Relaxed crystal structures

NiIn2Sb3 (P63/mmc), relaxed in r2SCAN+rVV10:
{"group": "P6_3/mmc", "cell": {"a": 4.374, "c": 17.873}, "sites": [["Ni", "2a", 0, 0, 0], ["In", "4f", "1/3", "2/3", 0.5492], ["Sb", "2c", "1/3", "2/3", 0.25], ["Sb", "4e", 0, 0, 0.1447]]}

NiIn2Sb3 (P3), relaxed in r2SCAN+rVV10:
{"group": "P3", "cell": {"a": 7.919, "c": 37.627}, "sites": [["Sb", "1b", "1/3", "2/3", 0.002], ["Sb", "3d", 0.8144, 0.6428, -0.0012], ["Ni", "1a", 0, 0, 0.0248], ["Ni", "3d", 0.5055, -0.0004, 0.0331], ["Sb", "1c", "2/3", "1/3", 0.0652], ["Sb", "3d", 0.1592, 0.3249, 0.0629], ["Ni", "1a", 0, 0, 0.0978], ["Ni", "3d", 0.5012, 0.0019, 0.099], ["Sb", "1b", "1/3", "2/3", 0.1295], ["Sb", "3d", 0.8279, 0.662, 0.1347], ["Ni", "1a", 0, 0, 0.1645], ["Ni", "3d", 0.4976, -0.025, 0.1653], ["Sb", "3d", 0.1729, 0.8579, 0.1985], ["In", "3d", 0.5628, 0.0845, 0.2322], ["Sb", "3d", 0.6501, 0.0045, 0.3016], ["In", "1a", 0, 0, 0.3174], ["In", "1b", "1/3", "2/3", 0.3301], ["In", "1c", "2/3", "1/3", 0.3342], ["Sb", "1a", 0, 0, 0.3955], ["Sb", "1b", "1/3", "2/3", 0.4045], ["Sb", "1c", "2/3", "1/3", 0.4076], ["In", "3d", 0.3208, -0.0027, 0.4279], ["Sb", "3d", 0.3296, -0.0011, 0.5029], ["In", "3d", 0.6651, 0.0007, 0.5286], ["Sb", "3d", 0.666, 0.0003, 0.6035], ["In", "1a", 0, 0, 0.629], ["In", "1b", "1/3", "2/3", 0.6292], ["In", "1c", "2/3", "1/3", 0.6294], ["Sb", "1a", 0, 0, 0.7041], ["Sb", "1b", "1/3", "2/3", 0.7041], ["Sb", "1c", "2/3", "1/3", 0.7041], ["In", "3d", 0.3337, 0, 0.7298], ["Sb", "3d", 0.3362, 0.0011, 0.8047], ["In", "3d", 0.6694, -0.0014, 0.8305], ["Sb", "3d", 0.6789, 0.0031, 0.9058], ["In", "1a", 0, 0, 0.9427], ["In", "1b", "1/3", "2/3", 0.9259], ["In", "1c", "2/3", "1/3", 0.9331]]}

NiIn2Sb3 (P2), relaxed in r2SCAN+rVV10:
{"group": "P2", "cell": {"a": 6.449, "b": 6.571, "c": 48.476, "beta": 91.55}, "sites": [["Sb", "1a", 0, 0.333, 0], ["Sb", "1c", 0.5, 0.1665, 0], ["Ni", "2e", 0.8476, 0.0025, 0.0166], ["Ni", "2e", 0.3508, 0.4971, 0.0176], ["Sb", "2e", 0.6945, 0.6641, 0.0315], ["Sb", "2e", 0.1902, 0.8382, 0.0327], ["Ni", "2e", 0.5372, -0.0006, 0.0478], ["Ni", "2e", 0.0381, 0.4956, 0.0473], ["Sb", "2e", 0.3809, 0.343, 0.0685], ["Sb", "2e", 0.8737, 0.1627, 0.0673], ["Ni", "2e", 0.2226, -0.0016, 0.0806], ["Ni", "2e", 0.7258, 0.5197, 0.0796], ["Sb", "2e", 0.0898, 0.6533, 0.0956], ["Sb", "2e", 0.5738, 0.8513, 0.0974], ["In", "2e", 0.0999, 0.1073, 0.1297], ["In", "2e", 0.7558, 0.4235, 0.132], ["Sb", "2e", 0.4241, 0.2786, 0.1634], ["Sb", "2e", 0.9188, 0.7803, 0.1619], ["In", "2e", 0.6803, 0.026, 0.1972], ["In", "2e", 0.198, 0.555, 0.196], ["Sb", "2e", 0.9487, 0.2891, 0.2283], ["Sb", "2e", 0.4468, 0.7854, 0.2325], ["In", "2e", 0.1954, 0.0429, 0.2639], ["In", "2e", 0.7092, 0.5271, 0.264], ["Sb", "2e", 0.4592, 0.2849, 0.2978], ["Sb", "2e", 0.9586, 0.786, 0.2976], ["In", "2e", 0.7141, 0.0331, 0.3315], ["In", "2e", 0.2178, 0.5383, 0.3313], ["Sb", "2e", 0.973, 0.286, 0.3647], ["Sb", "2e", 0.4727, 0.7854, 0.3655], ["In", "2e", 0.2283, 0.037, 0.3988], ["In", "2e", 0.7308, 0.5341, 0.3989], ["Sb", "2e", 0.4864, 0.2855, 0.4326], ["Sb", "2e", 0.9863, 0.7857, 0.4325], ["In", "2e", 0.7431, 0.0353, 0.4663], ["In", "2e", 0.2433, 0.5358, 0.4663], ["Sb", "1b", 0, 0.2857, 0.5], ["Sb", "1d", 0.5, 0.7855, 0.5]]}

NiIn2Sb3 (Cmc21), relaxed in r2SCAN+rVV10:
{"group": "Cmc2_1", "cell": {"a": 4.806, "b": 132.413, "c": 6.626}, "sites": [["Ni", "8b", 0.2499, 0.0076, 0.0013], ["Sb", "4a", 0, 0.0077, 0.3406], ["Sb", "4a", 0, 0.5077, 0.6619], ["Ni", "8b", 0.2512, 0.023, 0.5], ["Sb", "4a", 0, 0.0228, 0.8348], ["Sb", "4a", 0, 0.5231, 0.1618], ["Ni", "8b", 0.2503, 0.0377, -0.007], ["Sb", "4a", 0, 0.0384, 0.3403], ["Sb", "4a", 0, 0.5392, 0.6495], ["Sb", "4a", 0, 0.0542, 0.8947], ["In", "4a", 0, 0.5533, 0.1595], ["Sb", "4a", 0, 0.5709, 0.3837], ["In", "4a", 0, 0.0702, 0.6125], ["Sb", "4a", 0, 0.0872, 0.875], ["In", "4a", 0, 0.5875, 0.1124], ["Sb", "4a", 0, 0.6045, 0.3753], ["In", "4a", 0, 0.1044, 0.616], ["Sb", "4a", 0, 0.1215, 0.8746], ["In", "4a", 0, 0.6216, 0.1155], ["Sb", "4a", 0, 0.6387, 0.3744], ["In", "4a", 0, 0.1387, 0.6153], ["Sb", "4a", 0, 0.1558, 0.8741], ["In", "4a", 0, 0.6558, 0.1151], ["Sb", "4a", 0, 0.6729, 0.3741], ["In", "4a", 0, 0.1729, 0.6151], ["Sb", "4a", 0, 0.19, 0.874], ["In", "4a", 0, 0.6901, 0.115], ["Sb", "4a", 0, 0.7072, 0.374], ["In", "4a", 0, 0.2072, 0.615], ["Sb", "4a", 0, 0.2243, 0.874], ["In", "4a", 0, 0.7243, 0.115], ["Sb", "4a", 0, 0.7414, 0.374], ["In", "4a", 0, 0.2414, 0.615]]}

NiIn2Sb3 (I4cm), relaxed in r2SCAN+rVV10:
{"group": "I4cm", "cell": {"a": 6.383, "c": 14.404}, "sites": [["Ni", "4a", 0, 0, 0.25], ["Sb", "4a", 0, 0, 0.0247], ["In", "8c", 0.3384, 0.8384, 0.148], ["Sb", "8c", 0.3254, 0.8254, 0.837]]}

NiIn2Sn3 (I4cm), no spin, relaxed in r2SCAN+rVV10:
{"group": "I4cm", "cell": {"a": 6.691, "c": 13}, "sites": [["Ni", "4a", 0, 0, 0.25], ["Sn", "4a", 0, 0, -0.0562], ["In", "8c", 0.3359, 0.8359, 0.0785], ["Sn", "8c", 0.3456, 0.8456, 0.7746]]}

NiIn2Sb3 (Amm2), relaxed in r2SCAN+rVV10:
{"group": "Amm2", "cell": {"a": 4.779, "b": 4.361, "c": 197.442}, "sites": [["Ni", "4c", 0.2494, 0, 0], ["Ni", "4c", 0.2501, 0, 0.5168], ["Ni", "4c", 0.249, 0, 0.0336], ["Ni", "4c", 0.2507, 0, 0.5505], ["Ni", "4c", 0.2494, 0, 0.0674], ["Ni", "4c", 0.2502, 0, 0.5841], ["Sb", "2a", 0, 0, 0.505], ["Sb", "2a", 0, 0, 0.022], ["Sb", "2a", 0, 0, 0.5389], ["Sb", "2a", 0, 0, 0.0557], ["Sb", "2a", 0, 0, 0.5727], ["Sb", "2a", 0, 0, 0.0897], ["Sb", "2b", 0.5, 0, 0.4948], ["Sb", "2b", 0.5, 0, 0.0115], ["Sb", "2b", 0.5, 0, 0.5284], ["Sb", "2b", 0.5, 0, 0.0452], ["Sb", "2b", 0.5, 0, 0.5621], ["Sb", "2b", 0.5, 0, 0.0791], ["Sb", "2b", 0.5, 0, 0.5955], ["In", "2b", 0.5, 0, 0.1046], ["Sb", "2a", 0, 0, 0.1125], ["In", "2a", 0, 0, 0.6214], ["Sb", "2b", 0.5, 0, 0.6292], ["In", "2b", 0.5, 0, 0.138], ["Sb", "2a", 0, 0, 0.1458], ["In", "2a", 0, 0, 0.6547], ["Sb", "2b", 0.5, 0, 0.6625], ["In", "2b", 0.5, 0, 0.1713], ["Sb", "2a", 0, 0, 0.1791], ["In", "2a", 0, 0, 0.688], ["Sb", "2b", 0.5, 0, 0.6958], ["In", "2b", 0.5, 0, 0.2046], ["Sb", "2a", 0, 0, 0.2124], ["In", "2a", 0, 0, 0.7213], ["Sb", "2b", 0.5, 0, 0.7291], ["In", "2b", 0.5, 0, 0.2379], ["Sb", "2a", 0, 0, 0.2457], ["In", "2a", 0, 0, 0.7546], ["Sb", "2b", 0.5, 0, 0.7624], ["In", "2b", 0.5, 0, 0.2712], ["Sb", "2a", 0, 0, 0.279], ["In", "2a", 0, 0, 0.7879], ["Sb", "2b", 0.5, 0, 0.7957], ["In", "2b", 0.5, 0, 0.3045], ["Sb", "2a", 0, 0, 0.3123], ["In", "2a", 0, 0, 0.8212], ["Sb", "2b", 0.5, 0, 0.829], ["In", "2b", 0.5, 0, 0.3378], ["Sb", "2a", 0, 0, 0.3456], ["In", "2a", 0, 0, 0.8545], ["Sb", "2b", 0.5, 0, 0.8623], ["In", "2b", 0.5, 0, 0.3711], ["Sb", "2a", 0, 0, 0.3789], ["In", "2a", 0, 0, 0.8878], ["Sb", "2b", 0.5, 0, 0.8956], ["In", "2b", 0.5, 0, 0.4045], ["Sb", "2a", 0, 0, 0.4123], ["In", "2a", 0, 0, 0.9211], ["Sb", "2b", 0.5, 0, 0.9289], ["In", "2b", 0.5, 0, 0.4378], ["Sb", "2a", 0, 0, 0.4456], ["In", "2a", 0, 0, 0.9544], ["Sb", "2b", 0.5, 0, 0.9622], ["In", "2b", 0.5, 0, 0.4711], ["Sb", "2a", 0, 0, 0.479], ["In", "2a", 0, 0, 0.9882]]}

NiIn2Sb3 (C2/c), relaxed in r2SCAN+rVV10:
{"group": "C2/c", "cell": {"a": 8.736, "b": 15.425, "c": 8.73, "beta": 92.55}, "sites": [["Ni", "4e", 0, 0.1636, 0.25], ["Ni", "4e", 0, 0.7585, 0.25], ["In", "8f", 0.0847, 0.3631, 0.9292], ["In", "8f", 0.1489, 0.0297, 0.3579], ["Sb", "8f", 0.0924, 0.1458, 0.9741], ["Sb", "8f", 0.1459, 0.438, 0.3757], ["Sb", "8f", 0.2296, 0.2567, 0.3348]]}

NiIn2Sb3 (C2/c), relaxed in r2SCAN:
{"group": "C2/c", "cell": {"a": 8.777, "b": 15.516, "c": 8.779, "beta": 92.56}, "sites": [["Ni", "4e", 0, 0.1631, 0.25], ["Ni", "4e", 0, 0.759, 0.25], ["In", "8f", 0.0852, 0.3624, 0.9287], ["In", "8f", 0.149, 0.0298, 0.3586], ["Sb", "8f", 0.0925, 0.1455, 0.9744], ["Sb", "8f", 0.145, 0.4374, 0.3767], ["Sb", "8f", 0.2296, 0.257, 0.3354]]}
